Relaxed point defects in SiS2 (I-42d)

Each is one defect in a periodic cell, named by the atoms that it adds and removes. Nearby atoms may have rearranged, and its site needn't be the most stable one. Unless it was free, the lattice is the bulk crystal's, which may come from another functional.

Mn in place of one Si atom (MnS32Si15, charge +3, atomic moments summing to 1.8 μB), loosely relaxed in r2SCAN:
48
Lattice="-11.1059 0 0 0 -11.1059 0 -5.5529 -5.5529 8.6998" pbc="T T T"
Si -5.562 -0.007 0.01
S -1.225 -6.969 1.042
S -9.943 -9.762 1.094
S -4.337 -9.725 1.079
S -6.767 -6.943 1.086
S -4.351 -4.168 1.11
S -9.879 -4.134 1.052
S -6.794 -1.411 1.057
S -1.168 -1.335 1.117
Si -11.148 -8.27 2.23
Si -5.54 -8.325 2.174
Si -11.057 -2.819 2.23
Si -5.58 -2.778 2.182
S -4.181 -12.644 3.243
S -9.673 -7.106 3.21
S -12.542 -3.991 3.2
S -9.718 -12.66 3.291
S -6.922 -9.554 3.259
S -12.457 -9.539 3.308
S -4.143 -7.109 3.251
S -6.951 -3.993 3.289
Si -2.797 -13.86 4.323
Si -8.321 -8.348 4.34
Si -8.319 -13.87 4.375
Si -2.794 -8.34 4.356
S -12.668 -12.523 5.433
S -9.547 -9.717 5.422
S -4.004 -9.744 5.428
S -7.121 -6.931 5.415
S -4 -4.185 5.381
S -7.103 -12.506 5.477
S -12.668 -6.991 5.496
S -9.561 -4.13 5.484
Si -13.877 -11.124 6.52
Si -8.332 -11.089 6.528
Si -8.391 -5.596 6.474
Si -13.836 -5.502 6.456
S -6.896 -15.486 7.598
S -12.522 -15.432 7.641
S -15.255 -12.326 7.637
S -9.706 -12.31 7.62
S -12.48 -9.892 7.582
S -6.935 -9.87 7.615
S -15.32 -6.706 7.579
S -9.69 -6.781 7.657
Si -11.106 -11.102 8.697
Si -5.549 -11.097 8.686
Mn -5.556 -5.553 8.697

Mn in place of one Si atom (MnS32Si15, charge +1, atomic moments summing to 2 μB), relaxed in r2SCAN:
48
Lattice="-11.1059 0 0 0 -11.1059 0 -5.5529 -5.5529 8.6998" pbc="T T T"
Si -5.557 -11.103 0.003
Si -5.56 -5.552 -0.001
S -9.931 -9.715 1.083
S -4.346 -9.724 1.088
S -1.225 -6.955 1.069
S -6.765 -6.947 1.085
S -9.889 -4.168 1.079
S -4.355 -4.168 1.091
S -6.773 -1.391 1.069
S -1.182 -1.395 1.09
Si -11.143 -8.295 2.213
Si -5.553 -8.324 2.171
Si -11.075 -2.811 2.209
Si -5.56 -2.773 2.165
S -4.158 -12.656 3.232
S -9.703 -7.118 3.242
S -12.517 -3.986 3.24
S -9.709 -12.672 3.271
S -12.486 -9.538 3.29
S -6.94 -9.546 3.252
S -4.158 -7.118 3.258
S -6.936 -3.978 3.273
Si -2.788 -13.863 4.334
Si -8.327 -8.346 4.343
Si -8.313 -13.871 4.36
Si -2.795 -8.335 4.357
S -12.679 -12.503 5.435
S -9.54 -9.724 5.429
S -3.999 -9.72 5.447
S -7.127 -6.943 5.421
S -3.988 -4.168 5.407
S -7.113 -12.505 5.47
S -12.671 -6.963 5.457
S -9.542 -4.146 5.454
Si -13.884 -11.11 6.527
Si -8.334 -11.101 6.535
Si -8.365 -5.58 6.489
Si -13.845 -5.514 6.48
S -6.938 -15.473 7.612
S -12.494 -15.431 7.615
S -15.27 -12.32 7.621
S -9.714 -12.31 7.619
S -12.493 -9.899 7.603
S -6.937 -9.888 7.616
S -9.705 -6.769 7.631
S -15.249 -6.729 7.609
Si -5.556 -11.107 8.692
Mn -5.55 -5.559 8.695

Mn in place of one Si atom (MnS32Si15, charge -1, atomic moments summing to 3.7 μB), relaxed in r2SCAN:
48
Lattice="-11.1059 0 0 0 -11.1059 0 -5.5529 -5.5529 8.6998" pbc="T T T"
Si -5.549 -11.104 0.032
Si -5.557 -5.552 0.003
S -9.809 -9.525 0.983
S -1.309 -1.572 1.001
S -6.76 -6.95 1.084
S -1.21 -6.907 1.08
S -9.922 -4.209 1.094
S -4.354 -4.17 1.097
S -6.747 -1.384 1.137
S -4.356 -9.731 1.155
Si -11.045 -8.295 2.116
Si -11.187 -2.814 2.128
Si -5.557 -8.318 2.204
Si -5.551 -2.784 2.206
S -9.761 -12.694 3.189
S -12.452 -9.521 3.197
S -4.151 -12.717 3.307
S -6.956 -9.492 3.307
S -9.741 -7.07 3.309
S -4.148 -7.113 3.264
S -12.483 -4.041 3.329
S -6.95 -3.987 3.275
Si -13.819 -8.319 4.31
Si -8.395 -2.783 4.311
Si -8.351 -8.272 4.38
Si -13.874 -2.836 4.389
S -12.671 -12.511 5.444
S -7.177 -12.504 5.396
S -9.556 -9.708 5.427
S -3.937 -9.703 5.392
S -12.606 -6.931 5.372
S -9.601 -4.177 5.372
S -7.157 -6.901 5.494
S -3.955 -4.218 5.503
Si -13.874 -11.101 6.502
Si -8.348 -11.103 6.499
Si -13.828 -5.627 6.571
Si -8.369 -5.471 6.567
S -6.933 -9.902 7.548
S -12.438 -15.457 7.6
S -15.282 -12.3 7.558
S -9.714 -12.308 7.62
S -12.494 -9.898 7.614
S -9.744 -6.744 7.615
S -7.113 -15.349 7.681
S -15.048 -6.859 7.72
Si -5.563 -11.105 8.665
Mn -5.546 -5.562 8.682

Mn in place of one Si atom (MnS32Si15, charge -3, atomic moments summing to 4 μB), loosely relaxed in r2SCAN:
48
Lattice="-11.1059 0 0 0 -11.1059 0 -5.5529 -5.5529 8.6998" pbc="T T T"
Si -5.561 -11.105 0.031
S -4.381 -4.155 1.02
S -4.394 -9.681 1.123
S -9.754 -9.587 1.132
S -1.16 -6.941 1.096
S -9.938 -4.194 1.143
S -1.357 -1.542 1.145
S -6.756 -1.378 1.142
S -6.837 -6.875 1.264
Si -10.973 -8.319 2.155
Si -5.594 -8.285 2.222
Si -11.227 -2.791 2.178
Si -5.575 -2.821 2.193
S -9.757 -12.712 3.202
S -12.438 -9.529 3.196
S -4.158 -12.761 3.298
S -4.123 -7.123 3.262
S -6.965 -4.007 3.259
S -6.925 -9.485 3.351
S -9.751 -7.056 3.387
S -12.471 -4.079 3.382
Si -13.799 -8.338 4.3
Si -8.367 -2.782 4.342
Si -8.34 -8.269 4.41
Si -13.884 -2.869 4.387
S -7.071 -12.363 5.136
S -3.935 -9.741 5.347
S -12.581 -6.933 5.32
S -9.668 -4.212 5.318
S -12.696 -12.536 5.456
S -9.493 -9.702 5.484
S -7.166 -6.881 5.509
S -3.965 -4.234 5.505
Si -13.887 -11.106 6.507
Si -8.219 -11.148 6.462
Si -13.862 -5.699 6.542
Si -8.378 -5.397 6.528
S -7.085 -15.252 7.491
S -6.859 -9.892 7.545
S -12.495 -15.507 7.606
S -15.275 -12.305 7.583
S -9.711 -12.249 7.594
S -12.552 -9.893 7.627
S -15.126 -6.929 7.554
S -9.701 -6.698 7.648
Si -16.653 -11.097 8.699
Si -11.16 -11.149 8.693
Mn -5.586 -5.546 8.658

Mn in place of one Si atom (MnS32Si15, charge -2, atomic moments summing to 4.4 μB), relaxed in r2SCAN:
48
Lattice="-11.1059 0 0 0 -11.1059 0 -5.5529 -5.5529 8.6998" pbc="T T T"
Si -5.549 -11.107 0.008
S -4.354 -9.733 1.138
S -6.759 -6.954 1.075
S -1.176 -6.932 1.092
S -9.95 -4.18 1.104
S -4.356 -4.168 1.093
S -6.752 -1.39 1.116
S -9.743 -9.563 1.158
S -1.379 -1.544 1.157
Si -10.984 -8.303 2.157
Si -5.551 -8.323 2.198
Si -11.24 -2.796 2.163
Si -5.561 -2.782 2.201
S -9.761 -12.696 3.19
S -12.449 -9.512 3.197
S -4.172 -12.727 3.32
S -6.941 -9.483 3.315
S -4.145 -7.121 3.255
S -6.959 -3.983 3.267
S -9.74 -7.033 3.373
S -12.471 -4.065 3.388
Si -13.807 -8.324 4.306
Si -8.409 -2.779 4.309
Si -8.339 -8.253 4.386
Si -13.884 -2.852 4.394
S -12.587 -6.921 5.313
S -9.624 -4.19 5.319
S -12.682 -12.514 5.445
S -7.182 -12.49 5.383
S -9.546 -9.702 5.429
S -3.935 -9.717 5.38
S -7.147 -6.907 5.503
S -3.961 -4.216 5.505
Si -13.882 -11.105 6.501
Si -8.342 -11.096 6.497
Si -13.85 -5.678 6.539
Si -8.347 -5.423 6.534
S -7.075 -15.286 7.518
S -12.465 -15.489 7.59
S -15.278 -12.3 7.575
S -9.711 -12.305 7.618
S -12.497 -9.9 7.611
S -6.936 -9.901 7.564
S -15.089 -6.923 7.557
S -9.713 -6.716 7.608
Si -11.11 -11.105 8.699
Si -5.562 -11.103 8.689
Mn -5.553 -5.562 8.695

Mn in place of one Si atom (MnS32Si15, atomic moments summing to 2.8 μB), loosely relaxed in r2SCAN:
48
Lattice="-11.1059 0 0 0 -11.1059 0 -5.5529 -5.5529 8.6998" pbc="T T T"
Si -5.55 -11.101 0.029
Si -5.558 -5.553 0.01
S -9.952 -9.721 1.05
S -4.352 -9.724 1.134
S -6.768 -6.948 1.09
S -1.23 -6.924 1.082
S -9.892 -4.197 1.093
S -4.349 -4.17 1.098
S -6.752 -1.389 1.115
S -1.164 -1.396 1.052
Si -11.132 -8.323 2.154
Si -5.561 -8.32 2.195
Si -11.09 -2.786 2.158
Si -5.548 -2.779 2.194
S -9.703 -12.663 3.224
S -12.497 -9.543 3.247
S -9.72 -7.128 3.23
S -12.494 -3.982 3.243
S -4.149 -12.689 3.28
S -6.949 -9.517 3.293
S -4.164 -7.119 3.278
S -6.931 -3.98 3.288
Si -13.868 -8.331 4.347
Si -8.35 -2.77 4.34
Si -8.344 -8.308 4.366
Si -13.877 -2.798 4.366
S -7.143 -12.503 5.447
S -9.551 -9.708 5.443
S -3.974 -9.72 5.434
S -12.617 -6.949 5.386
S -9.602 -4.164 5.364
S -12.67 -12.516 5.454
S -7.159 -6.893 5.451
S -3.954 -4.218 5.45
Si -13.882 -11.115 6.525
Si -8.339 -11.094 6.526
Si -13.821 -5.601 6.528
Si -8.389 -5.49 6.518
S -12.466 -15.455 7.612
S -15.279 -12.321 7.603
S -9.714 -12.303 7.624
S -12.495 -9.906 7.613
S -6.931 -9.888 7.595
S -9.719 -6.741 7.627
S -7.107 -15.346 7.656
S -15.069 -6.843 7.701
Mn -5.561 -5.557 8.524
Si -5.56 -11.107 8.689

Mn in place of one Si atom (MnS32Si15, charge +2, atomic moments summing to 1.2 μB), loosely relaxed in r2SCAN:
48
Lattice="-11.1059 0 0 0 -11.1059 0 -5.5529 -5.5529 8.6998" pbc="T T T"
Mn -11.098 -11.103 0.006
Si -5.553 -11.101 0.02
S -1.221 -6.968 1.046
S -9.941 -9.749 1.104
S -4.331 -9.721 1.088
S -6.762 -6.946 1.085
S -4.358 -4.166 1.094
S -9.879 -4.136 1.059
S -6.784 -1.389 1.064
S -1.161 -1.34 1.117
Si -11.15 -8.264 2.242
Si -5.542 -8.314 2.167
Si -11.056 -2.824 2.237
Si -5.569 -2.775 2.162
S -4.168 -12.649 3.228
S -9.68 -7.104 3.229
S -12.537 -3.987 3.21
S -9.719 -12.66 3.294
S -12.459 -9.532 3.313
S -6.924 -9.542 3.255
S -4.14 -7.113 3.254
S -6.948 -3.975 3.276
Si -2.799 -13.854 4.324
Si -8.314 -8.347 4.342
Si -8.302 -13.859 4.373
Si -2.803 -8.34 4.364
S -12.68 -12.517 5.435
S -9.536 -9.709 5.432
S -4.003 -9.732 5.442
S -7.115 -6.921 5.411
S -3.993 -4.181 5.392
S -7.103 -12.49 5.477
S -12.665 -6.983 5.485
S -9.544 -4.125 5.48
Si -13.878 -11.114 6.527
Si -8.334 -11.088 6.543
Si -8.381 -5.591 6.475
Si -13.822 -5.496 6.454
S -6.888 -15.486 7.601
S -12.507 -15.429 7.633
S -15.264 -12.323 7.629
S -9.709 -12.306 7.619
S -12.491 -9.899 7.595
S -6.936 -9.872 7.627
S -15.298 -6.699 7.593
S -9.68 -6.769 7.662
Si -11.113 -11.103 8.697
Si -5.547 -11.096 8.683
